Relaxed structures: P-3m1 HfS2(0001) on I-42d CuInTe2(001)

10 cells of HfS2(0001) on 3 of CuInTe2(001), with [1-100] along [100]; the film is strained by +2.6% and −1.2% in the plane and −0.2% along its normal. The learned potential PET-MAD placed the film on the substrate, for up to three pairs of terminations. DFT then relaxed up to 6 Å on each side of the interface, with the rest of the substrate held and the rest of the film rigid, and the same atoms of each slab alone.

The interface (24 Cu, 40 Hf, 24 In, 80 S and 48 Te atoms), relaxed in r2SCAN+rVV10:
216
Lattice="6.2088 0 0 0 18.6265 0 0 0 64" pbc="T T F"
Te 1.667 4.446 7.403
Te 1.667 10.655 7.403
Te 1.667 16.864 7.403
Cu 0.487 3.673 9.432
Cu 0.487 9.881 9.432
Cu 0.487 16.09 9.432
In 2.628 5.711 9.522
In 2.628 11.92 9.522
In 2.628 18.129 9.522
Te 1.563 1.746 10.838
Te 1.563 7.954 10.838
Te 1.563 14.163 10.838
Te 4.738 4.439 10.89
Te 4.738 10.648 10.89
Te 4.738 16.857 10.89
Cu 3.118 3.091 12.41
Cu 3.118 9.3 12.41
Cu 3.118 15.509 12.41
In 0.004 0.044 12.459
In 0.004 6.253 12.459
In 0.004 12.461 12.459
Te 4.444 1.552 13.986
Te 1.765 4.657 13.986
Te 4.444 7.761 13.986
Te 1.765 10.865 13.986
Te 4.444 13.97 13.986
Te 1.765 17.074 13.986
Cu 3.104 0 15.537
In 0 3.104 15.537
Cu 3.104 6.209 15.537
In 0 9.313 15.537
Cu 3.104 12.418 15.537
In 0 15.522 15.537
Te 1.552 1.34 17.087
Te 4.657 4.869 17.087
Te 1.552 7.548 17.087
Te 4.657 11.078 17.087
Te 1.552 13.757 17.087
Te 4.657 17.287 17.087
Cu 0 0 18.638
In 3.104 3.104 18.638
Cu 0 6.209 18.638
In 3.104 9.313 18.638
Cu 0 12.418 18.638
In 3.104 15.522 18.638
Te 4.869 1.552 20.189
Te 1.34 4.657 20.189
Te 4.869 7.761 20.189
Te 1.34 10.865 20.189
Te 4.869 13.97 20.189
Te 1.34 17.074 20.189
In 3.104 0 21.74
Cu 0 3.104 21.74
In 3.104 6.209 21.74
Cu 0 9.313 21.74
In 3.104 12.418 21.74
Cu 0 15.522 21.74
Te 1.552 1.765 23.291
Te 4.657 4.444 23.291
Te 1.552 7.973 23.291
Te 4.657 10.653 23.291
Te 1.552 14.182 23.291
Te 4.657 16.862 23.291
In 0 0 24.842
Cu 3.104 3.104 24.842
In 0 6.209 24.842
Cu 3.104 9.313 24.842
In 0 12.418 24.842
Cu 3.104 15.522 24.842
Te 4.444 1.552 26.392
Te 1.765 4.657 26.392
Te 4.444 7.761 26.392
Te 1.765 10.865 26.392
Te 4.444 13.97 26.392
Te 1.765 17.074 26.392
In 6.194 3.151 27.927
In 6.194 9.359 27.922
In 6.195 15.57 27.931
Cu 3.079 6.204 27.959
Cu 3.08 12.413 27.959
Cu 3.082 18.618 27.965
Te 1.46 1.329 29.486
Te 4.615 4.848 29.531
Te 1.459 7.539 29.48
Te 4.625 11.062 29.529
Te 1.477 13.755 29.489
Te 4.622 17.267 29.549
Cu 5.712 0.537 30.928
In 3.55 2.609 30.889
Cu 5.706 6.742 30.907
In 3.555 8.823 30.868
Cu 5.732 12.946 30.913
In 3.574 15.02 30.907
Te 4.622 1.4 32.979
Te 4.595 7.585 32.953
Te 4.624 13.751 32.976
S 5.863 0.856 36.179
S 2.757 2.719 36.165
S 5.853 4.589 36.163
S 2.759 6.451 36.174
S 5.861 8.307 36.185
S 2.757 10.166 36.158
S 5.853 12.039 36.159
S 2.753 13.901 36.169
S 5.855 15.76 36.168
S 2.757 17.624 36.163
Hf 1.743 0.856 37.6
Hf 4.842 2.724 37.6
Hf 1.736 4.584 37.585
Hf 4.843 6.446 37.615
Hf 1.74 8.308 37.602
Hf 4.842 10.171 37.594
Hf 1.737 12.034 37.582
Hf 4.839 13.899 37.606
Hf 1.734 15.761 37.591
Hf 4.843 17.616 37.598
S 3.826 0.86 39.025
S 0.721 2.724 39.02
S 3.82 4.581 39.026
S 0.724 6.441 39.028
S 3.823 8.316 39.031
S 0.721 10.181 39.02
S 3.819 12.034 39.019
S 0.719 13.894 39.02
S 3.82 15.762 39.026
S 0.722 17.622 39.025
S 5.931 0.861 42.036
S 2.826 2.723 42.036
S 5.931 4.586 42.036
S 2.826 6.448 42.036
S 5.931 8.311 42.036
S 2.826 10.174 42.036
S 5.931 12.036 42.036
S 2.826 13.899 42.036
S 5.931 15.762 42.036
S 2.826 17.624 42.036
Hf 1.804 0.862 43.46
Hf 4.909 2.724 43.46
Hf 1.804 4.587 43.46
Hf 4.909 6.449 43.46
Hf 1.804 8.312 43.46
Hf 4.909 10.175 43.46
Hf 1.804 12.037 43.46
Hf 4.909 13.9 43.46
Hf 1.804 15.763 43.46
Hf 4.909 17.625 43.46
S 3.891 0.861 44.885
S 0.787 2.724 44.885
S 3.891 4.587 44.885
S 0.787 6.449 44.885
S 3.891 8.312 44.885
S 0.787 10.175 44.885
S 3.891 12.037 44.885
S 0.787 13.9 44.885
S 3.891 15.763 44.885
S 0.787 17.625 44.885
S 5.931 0.861 47.911
S 2.826 2.723 47.911
S 5.931 4.586 47.911
S 2.826 6.448 47.911
S 5.931 8.311 47.911
S 2.826 10.174 47.911
S 5.931 12.036 47.911
S 2.826 13.899 47.911
S 5.931 15.762 47.911
S 2.826 17.624 47.911
Hf 1.804 0.862 49.335
Hf 4.909 2.724 49.335
Hf 1.804 4.587 49.335
Hf 4.909 6.449 49.335
Hf 1.804 8.312 49.335
Hf 4.909 10.175 49.335
Hf 1.804 12.037 49.335
Hf 4.909 13.9 49.335
Hf 1.804 15.763 49.335
Hf 4.909 17.625 49.335
S 3.891 0.861 50.76
S 0.787 2.724 50.76
S 3.891 4.587 50.76
S 0.787 6.449 50.76
S 3.891 8.312 50.76
S 0.787 10.175 50.76
S 3.891 12.037 50.76
S 0.787 13.9 50.76
S 3.891 15.763 50.76
S 0.787 17.625 50.76
S 5.988 0.857 53.766
S 2.883 2.72 53.766
S 5.988 4.582 53.766
S 2.883 6.445 53.766
S 5.988 8.307 53.766
S 2.883 10.17 53.766
S 5.988 12.033 53.766
S 2.883 13.895 53.766
S 5.988 15.758 53.766
S 2.883 17.621 53.766
Hf 1.865 0.852 55.189
Hf 4.969 2.715 55.189
Hf 1.865 4.577 55.189
Hf 4.969 6.44 55.189
Hf 1.865 8.303 55.189
Hf 4.969 10.165 55.189
Hf 1.865 12.028 55.189
Hf 4.969 13.89 55.189
Hf 1.865 15.753 55.189
Hf 4.969 17.616 55.189
S 3.953 0.858 56.614
S 0.849 2.721 56.614
S 3.953 4.583 56.614
S 0.849 6.446 56.614
S 3.953 8.309 56.614
S 0.849 10.171 56.614
S 3.953 12.034 56.614
S 0.849 13.897 56.614
S 3.953 15.759 56.614
S 0.849 17.622 56.614

The strained slab of P-3m1 HfS2(0001) alone (40 Hf and 80 S atoms), relaxed in r2SCAN+rVV10:
120
Lattice="6.2088 0 0 0 18.6265 0 0 0 33.6" pbc="T T F"
S 5.839 0.857 6.59
S 2.734 2.72 6.589
S 5.839 4.583 6.589
S 2.734 6.445 6.589
S 5.837 8.309 6.59
S 2.734 10.171 6.591
S 5.838 12.033 6.591
S 2.733 13.896 6.59
S 5.839 15.759 6.59
S 2.735 17.621 6.59
Hf 1.722 0.855 8.014
Hf 4.827 2.718 8.013
Hf 1.722 4.58 8.013
Hf 4.826 6.443 8.014
Hf 1.721 8.306 8.013
Hf 4.825 10.168 8.018
Hf 1.722 12.031 8.016
Hf 4.827 13.894 8.011
Hf 1.722 15.757 8.015
Hf 4.826 17.619 8.016
S 3.807 0.859 9.436
S 0.701 2.721 9.436
S 3.806 4.584 9.436
S 0.701 6.446 9.436
S 3.805 8.308 9.437
S 0.701 10.171 9.437
S 3.806 12.035 9.438
S 0.701 13.898 9.437
S 3.806 15.759 9.437
S 0.702 17.623 9.437
S 5.918 0.863 12.433
S 2.814 2.725 12.433
S 5.918 4.588 12.433
S 2.814 6.45 12.433
S 5.918 8.313 12.433
S 2.814 10.176 12.433
S 5.918 12.038 12.433
S 2.814 13.901 12.433
S 5.918 15.764 12.433
S 2.814 17.626 12.433
Hf 1.792 0.864 13.857
Hf 4.896 2.726 13.857
Hf 1.792 4.589 13.857
Hf 4.896 6.451 13.857
Hf 1.792 8.314 13.857
Hf 4.896 10.177 13.857
Hf 1.792 12.039 13.857
Hf 4.896 13.902 13.857
Hf 1.792 15.765 13.857
Hf 4.896 17.627 13.857
S 3.879 0.863 15.282
S 0.774 2.726 15.282
S 3.879 4.589 15.282
S 0.774 6.451 15.282
S 3.879 8.314 15.282
S 0.774 10.177 15.282
S 3.879 12.039 15.282
S 0.774 13.902 15.282
S 3.879 15.765 15.282
S 0.774 17.627 15.282
S 5.918 0.863 18.308
S 2.814 2.725 18.308
S 5.918 4.588 18.308
S 2.814 6.45 18.308
S 5.918 8.313 18.308
S 2.814 10.176 18.308
S 5.918 12.038 18.308
S 2.814 13.901 18.308
S 5.918 15.764 18.308
S 2.814 17.626 18.308
Hf 1.792 0.864 19.732
Hf 4.896 2.726 19.732
Hf 1.792 4.589 19.732
Hf 4.896 6.451 19.732
Hf 1.792 8.314 19.732
Hf 4.896 10.177 19.732
Hf 1.792 12.039 19.732
Hf 4.896 13.902 19.732
Hf 1.792 15.765 19.732
Hf 4.896 17.627 19.732
S 3.879 0.863 21.157
S 0.774 2.726 21.157
S 3.879 4.589 21.157
S 0.774 6.451 21.157
S 3.879 8.314 21.157
S 0.774 10.177 21.157
S 3.879 12.039 21.157
S 0.774 13.902 21.157
S 3.879 15.765 21.157
S 0.774 17.627 21.157
S 5.975 0.859 24.163
S 2.871 2.721 24.163
S 5.975 4.584 24.163
S 2.871 6.447 24.163
S 5.975 8.309 24.163
S 2.871 10.172 24.163
S 5.975 12.035 24.163
S 2.871 13.897 24.163
S 5.975 15.76 24.163
S 2.871 17.623 24.163
Hf 1.852 0.854 25.586
Hf 4.957 2.717 25.586
Hf 1.852 4.579 25.586
Hf 4.957 6.442 25.586
Hf 1.852 8.305 25.586
Hf 4.957 10.167 25.586
Hf 1.852 12.03 25.586
Hf 4.957 13.893 25.586
Hf 1.852 15.755 25.586
Hf 4.957 17.618 25.586
S 3.94 0.86 27.011
S 0.836 2.723 27.011
S 3.94 4.585 27.011
S 0.836 6.448 27.011
S 3.94 8.311 27.011
S 0.836 10.173 27.011
S 3.94 12.036 27.011
S 0.836 13.899 27.011
S 3.94 15.761 27.011
S 0.836 17.624 27.011
